Relaxed structures: In0.3125Ga0.6875Sb/AlSb on In0.25Al0.75Sb(001)

Each layer is strained to the substrate's lattice, and an alloy is one quasirandom cell.

A superlattice of the two layers (Al24Ga15In9Sb48), relaxed in r2SCAN:
96
Lattice="8.8459 0 0 0 8.8459 0 0 0 36.913" pbc="T T T"
In 0.025 4.438 0.828
Ga 4.394 4.447 0.823
In 0.032 8.83 0.823
In 4.394 8.835 0.824
Sb 6.543 4.508 2.371
Sb 2.298 4.422 2.479
Sb 6.636 8.756 2.458
Sb 2.214 0.007 2.567
Ga 2.233 2.234 4.029
In 6.623 2.232 3.998
Ga 2.228 6.617 4.011
Ga 6.616 6.611 3.972
Sb 4.443 6.631 5.502
Sb 8.823 6.616 5.476
Sb 0.083 2.223 5.587
Sb 4.347 2.211 5.613
Ga 4.427 4.454 7.033
Ga 8.84 4.453 7.029
Ga 4.426 8.812 7.035
Ga 8.839 8.81 7.031
Sb 6.632 4.423 8.536
Sb 2.211 4.515 8.481
Sb 2.222 8.746 8.504
Sb 6.617 0 8.56
In 2.228 2.222 10.077
Ga 6.61 2.229 10.064
Ga 2.231 6.615 10.05
Ga 6.616 6.618 10.053
Sb 0.013 6.632 11.493
Sb 8.746 2.208 11.613
Sb 4.41 6.554 11.579
Sb 4.515 2.305 11.696
In 0.005 4.463 13.242
Ga 4.423 4.47 13.236
In 0.008 8.8 13.245
In 4.421 8.813 13.239
Sb 6.545 4.54 14.817
Sb 2.303 4.428 14.862
Sb 6.634 8.73 14.912
Sb 2.218 0.002 14.955
Ga 2.237 2.236 16.408
In 6.621 2.237 16.403
Ga 2.233 6.615 16.412
Ga 6.614 6.609 16.453
Sb 0.01 6.61 17.914
Sb 0.095 2.233 17.977
Sb 4.338 2.216 18.019
Sb 4.413 6.629 17.958
Al 0.022 8.831 19.436
Al 0.022 4.437 19.477
Al 4.404 4.437 19.491
Al 4.404 8.832 19.48
Sb 6.646 -0.001 20.952
Sb 2.209 4.441 21.015
Sb 6.64 4.423 20.97
Sb 2.202 8.827 20.997
Al 2.209 2.208 22.494
Al 6.639 2.208 22.48
Al 2.209 6.638 22.526
Al 6.639 6.638 22.483
Sb 4.427 2.209 23.998
Sb 8.843 2.21 24.004
Sb 4.434 6.637 24.01
Sb 8.836 6.636 24.016
Al 4.427 0.002 25.518
Al 8.843 0.002 25.52
Al 4.427 4.421 25.517
Al 8.843 4.421 25.519
Sb 2.212 0 27.026
Sb 6.635 0.001 27.031
Sb 2.211 4.423 27.029
Sb 6.636 4.422 27.034
Al 2.209 2.209 28.54
Al 6.637 2.209 28.541
Al 2.209 6.637 28.542
Al 6.637 6.637 28.542
Sb 4.425 2.209 30.042
Sb 4.424 6.637 30.048
Sb 8.844 2.202 30.057
Sb -0.001 6.644 30.062
Al 4.426 4.419 31.546
Al 4.426 0.004 31.558
Al 8.842 0.003 31.594
Al 8.842 4.42 31.555
Sb 2.215 4.413 33.046
Sb 2.233 0.011 33.086
Sb 6.612 0.004 33.103
Sb 6.631 4.42 33.065
Al 2.232 2.23 34.595
Al 6.612 2.23 34.607
Al 2.23 6.616 34.553
Al 6.612 6.617 34.594
Sb 0.02 6.631 36.018
Sb 0.005 2.213 36.055
Sb 4.416 2.307 36.147
Sb 4.397 6.546 36.109
